Relaxed structures: P-3m1 Pr2O2S(0001) on Fm-3m KI(100)

9 cells of Pr2O2S(0001) on 5 of KI(100), with [1-100] along [001]; the film is strained by +1.3% and −2.5% in the plane and +0.7% along its normal. The learned potential PET-MAD placed the film on the substrate, for up to three pairs of terminations. DFT then relaxed up to 6 Å on each side of the interface, with the rest of the substrate held and the rest of the film rigid, and the same atoms of each slab alone.

The interface (30 I, 30 K, 54 O, 54 Pr and 27 S atoms), relaxed in r2SCAN+rVV10:
195
Lattice="4.9589 4.9589 0 -14.8766 9.9177 0 0 0 53.76" pbc="T T F"
I 0.001 0.001 7.065
K -2.477 2.482 7.099
K 2.482 2.482 7.099
I -4.957 4.96 7.065
I 0.001 4.96 7.065
K -7.436 7.441 7.099
K -2.477 7.441 7.099
I -9.916 9.918 7.065
I -4.957 9.918 7.065
K -7.436 12.399 7.099
K 0.012 0.009 10.571
I -2.483 2.48 10.587
I 2.476 2.48 10.587
K -4.947 4.968 10.571
K 0.012 4.968 10.571
I -7.442 7.439 10.587
I -2.483 7.439 10.587
K -9.906 9.927 10.571
K -4.947 9.927 10.571
I -7.442 12.398 10.587
I 0 0 14.085
K -2.479 2.479 14.085
K 2.479 2.479 14.085
I -4.959 4.959 14.085
I 0 4.959 14.085
K -7.438 7.438 14.085
K -2.479 7.438 14.085
I -9.918 9.918 14.085
I -4.959 9.918 14.085
K -7.438 12.397 14.085
K 0 0 17.591
I -2.479 2.479 17.591
I 2.479 2.479 17.591
K -4.959 4.959 17.591
K 0 4.959 17.591
I -7.438 7.438 17.591
I -2.479 7.438 17.591
K -9.918 9.918 17.591
K -4.959 9.918 17.591
I -7.438 12.397 17.591
K -2.49 2.452 21.083
I -4.967 4.93 21.125
I 0.001 4.92 21.122
K -7.407 7.447 21.102
K -2.476 7.398 21.084
I -14.845 9.926 21.108
I -9.929 9.876 21.11
I -4.921 9.919 21.107
K -12.358 12.399 21.102
K -7.45 12.357 21.069
I -2.538 2.399 24.577
K -0.114 4.863 24.647
I -2.502 7.331 24.578
I -7.378 7.503 24.603
K -10.024 9.759 24.635
K -14.784 9.908 24.589
K -4.919 9.957 24.586
I -7.512 12.27 24.556
I -12.282 12.411 24.603
K -4.996 4.796 24.652
O -10.717 9.041 27.434
O -5.247 3.53 27.474
O -1.35 4.595 27.471
O -6.901 10.052 27.577
O -9.708 12.854 27.581
O 1.238 1.735 27.683
O 2.411 5.591 27.655
O -8.102 6.118 27.682
O -4.25 7.289 27.658
Pr -7.465 12.293 28.041
Pr -3.044 2.908 28.058
Pr -1.974 6.797 28.059
Pr -8.554 8.403 28.141
Pr -11.355 11.203 28.147
Pr 0.787 3.986 28.271
Pr 4.612 5.094 28.343
Pr -5.854 5.667 28.277
Pr -4.745 9.493 28.341
S -3.599 5.093 30.1
S 0.213 6.24 30.099
S -12.957 9.493 30.128
S -9.134 10.623 30.087
S -5.305 11.759 30.126
S -0.91 2.379 30.157
S 2.977 3.426 30.178
S -6.415 7.86 30.178
S -2.503 8.93 30.158
Pr 1.329 1.797 32.075
Pr -1.428 4.565 32.063
Pr 2.423 5.664 32.071
Pr -8.043 6.211 32.075
Pr -4.176 7.304 32.071
Pr -0.316 8.412 32.063
Pr -10.788 8.969 32.061
Pr -6.943 10.076 32.066
Pr -9.682 12.815 32.067
O -3.058 2.925 32.703
O 0.799 4.027 32.703
O 4.656 5.128 32.703
O -5.813 5.679 32.703
O -1.956 6.781 32.703
O -8.568 8.434 32.703
O -4.711 9.536 32.703
O -11.323 11.189 32.703
O -7.466 12.291 32.703
O 1.315 1.79 34.482
O -1.44 4.545 34.482
O 2.417 5.647 34.482
O -8.052 6.198 34.482
O -4.195 7.3 34.482
O -0.338 8.402 34.482
O -10.807 8.953 34.482
O -6.95 10.055 34.482
O -9.705 12.81 34.482
Pr -3.073 2.912 35.112
Pr 0.784 4.013 35.112
Pr 4.641 5.115 35.112
Pr -5.827 5.667 35.112
Pr -1.971 6.769 35.112
Pr -8.582 8.421 35.112
Pr -4.725 9.523 35.112
Pr -11.337 11.176 35.112
Pr -7.48 12.278 35.112
S -0.871 2.356 37.047
S 2.986 3.458 37.047
S -3.626 5.111 37.047
S 0.231 6.213 37.047
S -6.381 7.866 37.047
S -2.524 8.968 37.047
S -12.992 9.519 37.047
S -9.136 10.621 37.047
S -5.279 11.723 37.047
Pr 1.332 1.803 38.983
Pr -1.423 4.558 38.983
Pr 2.433 5.66 38.983
Pr -8.035 6.211 38.983
Pr -4.178 7.313 38.983
Pr -0.322 8.415 38.983
Pr -10.79 8.966 38.983
Pr -6.933 10.068 38.983
Pr -9.688 12.823 38.983
O -3.058 2.925 39.613
O 0.799 4.027 39.613
O 4.656 5.128 39.613
O -5.813 5.679 39.613
O -1.956 6.781 39.613
O -8.568 8.434 39.613
O -4.711 9.536 39.613
O -11.323 11.189 39.613
O -7.466 12.291 39.613
O 1.315 1.79 41.392
O -1.44 4.545 41.392
O 2.417 5.647 41.392
O -8.052 6.198 41.392
O -4.195 7.3 41.392
O -0.338 8.402 41.392
O -10.807 8.953 41.392
O -6.95 10.055 41.392
O -9.705 12.81 41.392
Pr -3.074 2.913 42.049
Pr 0.783 4.015 42.049
Pr 4.64 5.117 42.049
Pr -5.828 5.668 42.049
Pr -1.972 6.769 42.049
Pr -8.584 8.422 42.049
Pr -4.727 9.524 42.049
Pr -11.338 11.177 42.049
Pr -7.481 12.279 42.049
S -0.866 2.366 44.025
S 2.991 3.468 44.025
S -3.621 5.121 44.025
S 0.236 6.223 44.025
S -6.375 7.876 44.025
S -2.519 8.978 44.025
S -12.987 9.529 44.025
S -9.13 10.631 44.025
S -5.274 11.733 44.025
Pr 1.338 1.816 46.015
Pr -1.417 4.571 46.015
Pr 2.44 5.673 46.015
Pr -8.028 6.223 46.015
Pr -4.171 7.325 46.015
Pr -0.315 8.427 46.015
Pr -10.783 8.979 46.015
Pr -6.926 10.08 46.015
Pr -9.681 12.835 46.015
O -3.06 2.925 46.61
O 0.797 4.027 46.61
O 4.654 5.129 46.61
O -5.814 5.68 46.61
O -1.958 6.782 46.61
O -8.569 8.435 46.61
O -4.713 9.537 46.61
O -11.324 11.19 46.61
O -7.467 12.292 46.61

The strained slab of P-3m1 Pr2O2S(0001) alone (54 O, 54 Pr and 27 S atoms), relaxed in r2SCAN+rVV10:
135
Lattice="4.9589 4.9589 0 -14.8766 9.9177 0 0 0 33.6" pbc="T T F"
O 1.317 1.787 7.337
O -1.438 4.542 7.337
O 2.419 5.644 7.337
O -8.05 6.195 7.337
O -4.193 7.297 7.337
O -0.336 8.399 7.337
O -10.805 8.95 7.337
O -6.948 10.052 7.337
O -9.703 12.807 7.337
Pr -3.08 2.9 7.944
Pr 0.777 4.003 7.944
Pr 4.634 5.104 7.943
Pr -5.835 5.655 7.944
Pr -1.978 6.757 7.944
Pr -8.589 8.41 7.944
Pr -4.733 9.512 7.943
Pr -11.344 11.165 7.944
Pr -7.487 12.267 7.943
S -0.876 2.349 9.888
S 2.981 3.451 9.888
S -3.631 5.104 9.888
S 0.226 6.206 9.888
S -6.386 7.859 9.888
S -2.529 8.961 9.888
S -12.998 9.512 9.888
S -9.141 10.614 9.888
S -5.284 11.716 9.888
Pr 1.329 1.799 11.823
Pr -1.425 4.554 11.823
Pr 2.431 5.656 11.824
Pr -8.037 6.207 11.823
Pr -4.18 7.309 11.823
Pr -0.324 8.411 11.823
Pr -10.792 8.962 11.823
Pr -6.935 10.064 11.823
Pr -9.69 12.819 11.823
O -3.058 2.921 12.457
O 0.799 4.023 12.457
O 4.655 5.125 12.457
O -5.813 5.676 12.457
O -1.956 6.778 12.457
O -8.568 8.431 12.457
O -4.711 9.533 12.457
O -11.323 11.186 12.457
O -7.466 12.288 12.457
O 1.315 1.787 14.236
O -1.44 4.542 14.236
O 2.417 5.644 14.236
O -8.052 6.195 14.236
O -4.195 7.296 14.236
O -0.338 8.398 14.236
O -10.807 8.95 14.236
O -6.95 10.052 14.236
O -9.705 12.806 14.236
Pr -3.073 2.908 14.866
Pr 0.784 4.01 14.866
Pr 4.641 5.112 14.866
Pr -5.828 5.663 14.866
Pr -1.971 6.765 14.866
Pr -8.582 8.418 14.866
Pr -4.726 9.52 14.866
Pr -11.337 11.173 14.866
Pr -7.481 12.275 14.866
S -0.871 2.353 16.801
S 2.986 3.455 16.801
S -3.626 5.108 16.801
S 0.231 6.21 16.801
S -6.381 7.863 16.801
S -2.524 8.965 16.801
S -12.992 9.516 16.801
S -9.136 10.618 16.801
S -5.279 11.72 16.801
Pr 1.331 1.8 18.736
Pr -1.424 4.555 18.736
Pr 2.433 5.657 18.736
Pr -8.035 6.208 18.736
Pr -4.178 7.309 18.736
Pr -0.322 8.412 18.736
Pr -10.79 8.963 18.736
Pr -6.933 10.065 18.736
Pr -9.688 12.819 18.736
O -3.058 2.921 19.367
O 0.799 4.023 19.367
O 4.655 5.125 19.367
O -5.813 5.676 19.367
O -1.956 6.778 19.367
O -8.568 8.431 19.367
O -4.711 9.533 19.367
O -11.323 11.186 19.367
O -7.466 12.288 19.367
O 1.315 1.787 21.146
O -1.44 4.542 21.146
O 2.417 5.644 21.146
O -8.052 6.195 21.146
O -4.195 7.296 21.146
O -0.338 8.398 21.146
O -10.807 8.95 21.146
O -6.95 10.052 21.146
O -9.705 12.806 21.146
Pr -3.074 2.909 21.803
Pr 0.783 4.011 21.803
Pr 4.64 5.113 21.803
Pr -5.829 5.664 21.803
Pr -1.972 6.766 21.803
Pr -8.584 8.419 21.803
Pr -4.727 9.521 21.803
Pr -11.338 11.174 21.803
Pr -7.482 12.276 21.803
S -0.866 2.363 23.779
S 2.991 3.465 23.779
S -3.621 5.118 23.779
S 0.236 6.22 23.779
S -6.376 7.873 23.779
S -2.519 8.975 23.779
S -12.988 9.526 23.779
S -9.131 10.628 23.779
S -5.274 11.73 23.779
Pr 1.338 1.812 25.769
Pr -1.417 4.567 25.769
Pr 2.44 5.669 25.769
Pr -8.028 6.22 25.769
Pr -4.172 7.322 25.769
Pr -0.315 8.424 25.769
Pr -10.783 8.975 25.769
Pr -6.926 10.077 25.769
Pr -9.681 12.832 25.769
O -3.06 2.922 26.363
O 0.797 4.024 26.363
O 4.654 5.126 26.363
O -5.815 5.677 26.363
O -1.958 6.779 26.363
O -8.569 8.432 26.363
O -4.713 9.534 26.363
O -11.324 11.187 26.363
O -7.468 12.289 26.363
